Relaxed structures from a DFT study of CN adsorbed on Ir(111)

They can include metastable forms and reference structures, such as a clean host or a free molecule. Learned potentials proposed many of the starting structures, and made any amorphous part.

A slab (CIr96N), relaxed in rev-vdW-DF2 with the first 64 atoms held:
98
Lattice="10.9144 0 0 -5.4572 9.4522 0 0 0 27.5" pbc="T T F"
Ir 1.364 0.788 6
Ir 4.093 0.788 6
Ir 6.822 0.788 6
Ir 9.55 0.788 6
Ir 0 3.151 6
Ir 2.729 3.151 6
Ir 5.457 3.151 6
Ir 8.186 3.151 6
Ir -1.364 5.514 6
Ir 1.364 5.514 6
Ir 4.093 5.514 6
Ir 6.822 5.514 6
Ir -2.729 7.877 6
Ir 0 7.877 6
Ir 2.729 7.877 6
Ir 5.457 7.877 6
Ir 0 0 8.228
Ir 2.729 0 8.228
Ir 5.457 0 8.228
Ir 8.186 0 8.228
Ir -1.364 2.363 8.228
Ir 1.364 2.363 8.228
Ir 4.093 2.363 8.228
Ir 6.822 2.363 8.228
Ir -2.729 4.726 8.228
Ir 0 4.726 8.228
Ir 2.729 4.726 8.228
Ir 5.457 4.726 8.228
Ir -4.093 7.089 8.228
Ir -1.364 7.089 8.228
Ir 1.364 7.089 8.228
Ir 4.093 7.089 8.228
Ir 0 1.575 10.456
Ir 2.729 1.575 10.456
Ir 5.457 1.575 10.456
Ir 8.186 1.575 10.456
Ir -1.364 3.938 10.456
Ir 1.364 3.938 10.456
Ir 4.093 3.938 10.456
Ir 6.822 3.938 10.456
Ir -2.729 6.301 10.456
Ir 0 6.301 10.456
Ir 2.729 6.301 10.456
Ir 5.457 6.301 10.456
Ir -4.093 8.665 10.456
Ir -1.364 8.665 10.456
Ir 1.364 8.665 10.456
Ir 4.093 8.665 10.456
Ir 1.364 0.788 12.684
Ir 4.093 0.788 12.684
Ir 6.822 0.788 12.684
Ir 9.55 0.788 12.684
Ir 0 3.151 12.684
Ir 2.729 3.151 12.684
Ir 5.457 3.151 12.684
Ir 8.186 3.151 12.684
Ir -1.364 5.514 12.684
Ir 1.364 5.514 12.684
Ir 4.093 5.514 12.684
Ir 6.822 5.514 12.684
Ir -2.729 7.877 12.684
Ir 0 7.877 12.684
Ir 2.729 7.877 12.684
Ir 5.457 7.877 12.684
Ir -1.362 2.362 14.898
Ir 1.368 2.379 14.937
Ir 4.092 2.365 14.898
Ir 6.826 2.359 14.897
Ir -2.726 4.724 14.898
Ir 0.018 4.717 14.916
Ir 2.732 4.729 14.909
Ir 5.456 4.725 14.895
Ir -1.352 7.082 14.9
Ir 1.377 7.079 14.908
Ir 4.083 7.076 14.921
Ir 6.815 7.088 14.895
Ir 0.002 9.45 14.9
Ir 2.729 9.445 14.898
Ir 5.454 9.448 14.901
Ir -2.733 9.451 14.892
Ir 2.746 1.547 17.079
Ir -0.005 1.556 17.083
Ir 5.466 1.564 17.082
Ir 8.197 1.565 17.081
Ir -1.383 3.925 17.081
Ir 1.349 3.877 17.146
Ir 4.151 3.899 17.071
Ir 6.834 3.932 17.083
Ir -2.727 6.297 17.078
Ir -0.048 6.327 17.068
Ir 5.487 6.294 17.079
Ir -4.089 8.659 17.078
Ir -1.365 8.664 17.081
Ir 1.361 8.682 17.083
Ir 4.099 8.659 17.084
Ir 2.755 6.328 17.185
C 2.1 5.336 18.728
N 1.6 4.469 19.399

A slab (CIr96N), relaxed in rev-vdW-DF2 with the first 64 atoms held:
98
Lattice="10.9144 0 0 -5.4572 9.4522 0 0 0 27.5" pbc="T T F"
Ir 1.364 0.788 6
Ir 4.093 0.788 6
Ir 6.822 0.788 6
Ir 9.55 0.788 6
Ir 0 3.151 6
Ir 2.729 3.151 6
Ir 5.457 3.151 6
Ir 8.186 3.151 6
Ir -1.364 5.514 6
Ir 1.364 5.514 6
Ir 4.093 5.514 6
Ir 6.822 5.514 6
Ir -2.729 7.877 6
Ir 0 7.877 6
Ir 2.729 7.877 6
Ir 5.457 7.877 6
Ir 0 0 8.228
Ir 2.729 0 8.228
Ir 5.457 0 8.228
Ir 8.186 0 8.228
Ir -1.364 2.363 8.228
Ir 1.364 2.363 8.228
Ir 4.093 2.363 8.228
Ir 6.822 2.363 8.228
Ir -2.729 4.726 8.228
Ir 0 4.726 8.228
Ir 2.729 4.726 8.228
Ir 5.457 4.726 8.228
Ir -4.093 7.089 8.228
Ir -1.364 7.089 8.228
Ir 1.364 7.089 8.228
Ir 4.093 7.089 8.228
Ir 0 1.575 10.456
Ir 2.729 1.575 10.456
Ir 5.457 1.575 10.456
Ir 8.186 1.575 10.456
Ir -1.364 3.938 10.456
Ir 1.364 3.938 10.456
Ir 4.093 3.938 10.456
Ir 6.822 3.938 10.456
Ir -2.729 6.301 10.456
Ir 0 6.301 10.456
Ir 2.729 6.301 10.456
Ir 5.457 6.301 10.456
Ir -4.093 8.665 10.456
Ir -1.364 8.665 10.456
Ir 1.364 8.665 10.456
Ir 4.093 8.665 10.456
Ir 1.364 0.788 12.684
Ir 4.093 0.788 12.684
Ir 6.822 0.788 12.684
Ir 9.55 0.788 12.684
Ir 0 3.151 12.684
Ir 2.729 3.151 12.684
Ir 5.457 3.151 12.684
Ir 8.186 3.151 12.684
Ir -1.364 5.514 12.684
Ir 1.364 5.514 12.684
Ir 4.093 5.514 12.684
Ir 6.822 5.514 12.684
Ir -2.729 7.877 12.684
Ir 0 7.877 12.684
Ir 2.729 7.877 12.684
Ir 5.457 7.877 12.684
Ir -1.359 2.359 14.895
Ir 1.368 2.364 14.898
Ir 4.096 2.371 14.892
Ir 6.826 2.364 14.902
Ir -2.724 4.724 14.894
Ir 0.003 4.723 14.895
Ir 2.734 4.741 14.926
Ir 5.462 4.741 14.908
Ir -1.363 7.088 14.903
Ir 1.379 7.081 14.922
Ir 4.101 7.09 14.892
Ir 6.82 7.086 14.894
Ir -2.729 9.449 14.895
Ir 0.009 9.448 14.894
Ir 2.741 9.442 14.905
Ir 5.459 9.441 14.903
Ir 0.012 1.573 17.082
Ir 2.743 1.572 17.078
Ir 5.467 1.572 17.079
Ir 8.199 1.575 17.078
Ir -1.355 3.927 17.079
Ir 1.359 3.912 17.079
Ir 4.109 3.898 17.074
Ir 6.841 3.925 17.081
Ir -2.713 6.293 17.085
Ir -0.021 6.289 17.079
Ir 2.671 6.269 17.143
Ir -4.044 8.679 17.074
Ir -1.352 8.666 17.078
Ir 1.341 8.68 17.076
Ir 4.114 8.711 17.147
Ir 5.527 6.267 17.164
C 4.197 7.075 18.481
N 3.287 6.706 19.24

A slab (CIr96N), relaxed in rev-vdW-DF2 with the first 64 atoms held:
98
Lattice="10.9144 0 0 -5.4572 9.4522 0 0 0 27.5" pbc="T T F"
Ir 1.364 0.788 6
Ir 4.093 0.788 6
Ir 6.822 0.788 6
Ir 9.55 0.788 6
Ir 0 3.151 6
Ir 2.729 3.151 6
Ir 5.457 3.151 6
Ir 8.186 3.151 6
Ir -1.364 5.514 6
Ir 1.364 5.514 6
Ir 4.093 5.514 6
Ir 6.822 5.514 6
Ir -2.729 7.877 6
Ir 0 7.877 6
Ir 2.729 7.877 6
Ir 5.457 7.877 6
Ir 0 0 8.228
Ir 2.729 0 8.228
Ir 5.457 0 8.228
Ir 8.186 0 8.228
Ir -1.364 2.363 8.228
Ir 1.364 2.363 8.228
Ir 4.093 2.363 8.228
Ir 6.822 2.363 8.228
Ir -2.729 4.726 8.228
Ir 0 4.726 8.228
Ir 2.729 4.726 8.228
Ir 5.457 4.726 8.228
Ir -4.093 7.089 8.228
Ir -1.364 7.089 8.228
Ir 1.364 7.089 8.228
Ir 4.093 7.089 8.228
Ir 0 1.575 10.456
Ir 2.729 1.575 10.456
Ir 5.457 1.575 10.456
Ir 8.186 1.575 10.456
Ir -1.364 3.938 10.456
Ir 1.364 3.938 10.456
Ir 4.093 3.938 10.456
Ir 6.822 3.938 10.456
Ir -2.729 6.301 10.456
Ir 0 6.301 10.456
Ir 2.729 6.301 10.456
Ir 5.457 6.301 10.456
Ir -4.093 8.665 10.456
Ir -1.364 8.665 10.456
Ir 1.364 8.665 10.456
Ir 4.093 8.665 10.456
Ir 1.364 0.788 12.684
Ir 4.093 0.788 12.684
Ir 6.822 0.788 12.684
Ir 9.55 0.788 12.684
Ir 0 3.151 12.684
Ir 2.729 3.151 12.684
Ir 5.457 3.151 12.684
Ir 8.186 3.151 12.684
Ir -1.364 5.514 12.684
Ir 1.364 5.514 12.684
Ir 4.093 5.514 12.684
Ir 6.822 5.514 12.684
Ir -2.729 7.877 12.684
Ir 0 7.877 12.684
Ir 2.729 7.877 12.684
Ir 5.457 7.877 12.684
Ir 5.463 0.023 14.937
Ir 8.186 0 14.903
Ir 1.364 2.358 14.892
Ir 4.101 2.364 14.897
Ir 6.822 2.367 14.908
Ir 9.548 2.359 14.897
Ir 0.001 4.725 14.894
Ir 2.754 4.71 14.937
Ir 5.465 4.715 14.91
Ir 8.177 4.714 14.914
Ir -1.364 7.083 14.89
Ir 1.365 7.084 14.896
Ir 4.096 7.081 14.9
Ir 6.821 7.079 14.897
Ir -2.727 9.448 14.895
Ir 5.458 9.447 14.895
Ir 2.683 1.538 17.067
Ir 5.425 1.5 17.136
Ir 8.229 1.536 17.083
Ir 0.001 1.565 17.081
Ir -1.336 3.933 17.076
Ir 1.348 3.928 17.079
Ir -2.713 6.304 17.075
Ir 0.003 6.296 17.077
Ir 2.727 6.304 17.084
Ir 5.457 6.333 17.081
Ir -4.086 8.647 17.08
Ir -1.364 8.64 17.079
Ir 1.378 8.642 17.084
Ir 4.1 8.65 17.083
Ir 4.011 3.931 17.151
Ir 6.923 3.969 17.165
C 5.736 3.316 18.531
N 4.758 2.796 19.072

A slab (CIr96N), relaxed in rev-vdW-DF2 with the first 64 atoms held:
98
Lattice="10.9144 0 0 -5.4572 9.4522 0 0 0 27.5" pbc="T T F"
Ir 1.364 0.788 6
Ir 4.093 0.788 6
Ir 6.822 0.788 6
Ir 9.55 0.788 6
Ir 0 3.151 6
Ir 2.729 3.151 6
Ir 5.457 3.151 6
Ir 8.186 3.151 6
Ir -1.364 5.514 6
Ir 1.364 5.514 6
Ir 4.093 5.514 6
Ir 6.822 5.514 6
Ir -2.729 7.877 6
Ir 0 7.877 6
Ir 2.729 7.877 6
Ir 5.457 7.877 6
Ir 0 0 8.228
Ir 2.729 0 8.228
Ir 5.457 0 8.228
Ir 8.186 0 8.228
Ir -1.364 2.363 8.228
Ir 1.364 2.363 8.228
Ir 4.093 2.363 8.228
Ir 6.822 2.363 8.228
Ir -2.729 4.726 8.228
Ir 0 4.726 8.228
Ir 2.729 4.726 8.228
Ir 5.457 4.726 8.228
Ir -4.093 7.089 8.228
Ir -1.364 7.089 8.228
Ir 1.364 7.089 8.228
Ir 4.093 7.089 8.228
Ir 0 1.575 10.456
Ir 2.729 1.575 10.456
Ir 5.457 1.575 10.456
Ir 8.186 1.575 10.456
Ir -1.364 3.938 10.456
Ir 1.364 3.938 10.456
Ir 4.093 3.938 10.456
Ir 6.822 3.938 10.456
Ir -2.729 6.301 10.456
Ir 0 6.301 10.456
Ir 2.729 6.301 10.456
Ir 5.457 6.301 10.456
Ir -4.093 8.665 10.456
Ir -1.364 8.665 10.456
Ir 1.364 8.665 10.456
Ir 4.093 8.665 10.456
Ir 1.364 0.788 12.684
Ir 4.093 0.788 12.684
Ir 6.822 0.788 12.684
Ir 9.55 0.788 12.684
Ir 0 3.151 12.684
Ir 2.729 3.151 12.684
Ir 5.457 3.151 12.684
Ir 8.186 3.151 12.684
Ir -1.364 5.514 12.684
Ir 1.364 5.514 12.684
Ir 4.093 5.514 12.684
Ir 6.822 5.514 12.684
Ir -2.729 7.877 12.684
Ir 0 7.877 12.684
Ir 2.729 7.877 12.684
Ir 5.457 7.877 12.684
Ir -1.361 2.361 14.897
Ir 1.371 2.356 14.904
Ir 4.098 2.354 14.899
Ir 6.822 2.354 14.901
Ir -2.721 4.73 14.901
Ir 0.002 4.729 14.903
Ir 2.733 4.724 14.899
Ir 5.461 4.723 14.899
Ir -4.083 7.089 14.898
Ir -1.359 7.099 14.916
Ir 1.363 7.09 14.899
Ir 4.097 7.086 14.899
Ir -5.448 9.45 14.904
Ir -2.714 9.444 14.917
Ir -0.006 9.442 14.916
Ir 2.727 9.448 14.903
Ir 0.007 1.571 17.083
Ir 2.731 1.588 17.079
Ir 5.476 1.587 17.078
Ir 8.199 1.57 17.081
Ir -1.353 3.929 17.081
Ir 1.378 3.93 17.082
Ir 4.106 3.934 17.081
Ir 6.833 3.931 17.084
Ir -2.729 6.279 17.078
Ir 0.024 6.275 17.079
Ir 2.741 6.294 17.082
Ir 5.468 6.292 17.081
Ir -4.102 8.655 17.079
Ir 1.399 8.656 17.079
Ir 4.106 8.656 17.082
Ir -1.353 8.658 17.194
C -1.325 8.651 19.148
N -1.308 8.647 20.322

A slab (CIr96N), relaxed in rev-vdW-DF2 with the first 64 atoms held:
98
Lattice="10.9144 0 0 -5.4572 9.4522 0 0 0 27.5" pbc="T T F"
Ir 1.364 0.788 6
Ir 4.093 0.788 6
Ir 6.822 0.788 6
Ir 9.55 0.788 6
Ir 0 3.151 6
Ir 2.729 3.151 6
Ir 5.457 3.151 6
Ir 8.186 3.151 6
Ir -1.364 5.514 6
Ir 1.364 5.514 6
Ir 4.093 5.514 6
Ir 6.822 5.514 6
Ir -2.729 7.877 6
Ir 0 7.877 6
Ir 2.729 7.877 6
Ir 5.457 7.877 6
Ir 0 0 8.228
Ir 2.729 0 8.228
Ir 5.457 0 8.228
Ir 8.186 0 8.228
Ir -1.364 2.363 8.228
Ir 1.364 2.363 8.228
Ir 4.093 2.363 8.228
Ir 6.822 2.363 8.228
Ir -2.729 4.726 8.228
Ir 0 4.726 8.228
Ir 2.729 4.726 8.228
Ir 5.457 4.726 8.228
Ir -4.093 7.089 8.228
Ir -1.364 7.089 8.228
Ir 1.364 7.089 8.228
Ir 4.093 7.089 8.228
Ir 0 1.575 10.456
Ir 2.729 1.575 10.456
Ir 5.457 1.575 10.456
Ir 8.186 1.575 10.456
Ir -1.364 3.938 10.456
Ir 1.364 3.938 10.456
Ir 4.093 3.938 10.456
Ir 6.822 3.938 10.456
Ir -2.729 6.301 10.456
Ir 0 6.301 10.456
Ir 2.729 6.301 10.456
Ir 5.457 6.301 10.456
Ir -4.093 8.665 10.456
Ir -1.364 8.665 10.456
Ir 1.364 8.665 10.456
Ir 4.093 8.665 10.456
Ir 1.364 0.788 12.684
Ir 4.093 0.788 12.684
Ir 6.822 0.788 12.684
Ir 9.55 0.788 12.684
Ir 0 3.151 12.684
Ir 2.729 3.151 12.684
Ir 5.457 3.151 12.684
Ir 8.186 3.151 12.684
Ir -1.364 5.514 12.684
Ir 1.364 5.514 12.684
Ir 4.093 5.514 12.684
Ir 6.822 5.514 12.684
Ir -2.729 7.877 12.684
Ir 0 7.877 12.684
Ir 2.729 7.877 12.684
Ir 5.457 7.877 12.684
Ir -1.362 2.36 14.895
Ir 1.37 2.36 14.896
Ir 4.101 2.356 14.905
Ir 6.822 2.353 14.909
Ir -2.726 4.725 14.898
Ir 0.004 4.726 14.895
Ir 2.732 4.725 14.9
Ir 5.462 4.723 14.897
Ir -4.088 7.086 14.897
Ir -1.355 7.093 14.909
Ir 1.367 7.095 14.905
Ir 4.098 7.086 14.898
Ir -5.455 9.449 14.9
Ir -2.719 9.449 14.905
Ir 2.725 9.447 14.905
Ir 0.002 9.451 14.895
Ir 0.011 1.571 17.08
Ir 2.71 1.586 17.077
Ir 5.466 1.607 17.133
Ir 8.227 1.583 17.076
Ir -1.352 3.931 17.08
Ir 1.374 3.931 17.08
Ir 4.106 3.938 17.079
Ir 6.836 3.937 17.079
Ir -2.72 6.29 17.079
Ir 0.014 6.262 17.076
Ir 2.747 6.288 17.081
Ir 5.471 6.293 17.081
Ir -1.387 8.641 17.134
Ir 1.417 8.634 17.14
Ir -4.086 8.653 17.079
Ir 4.114 8.656 17.081
C 0.019 9.44 18.561
N 5.461 0.001 19.765
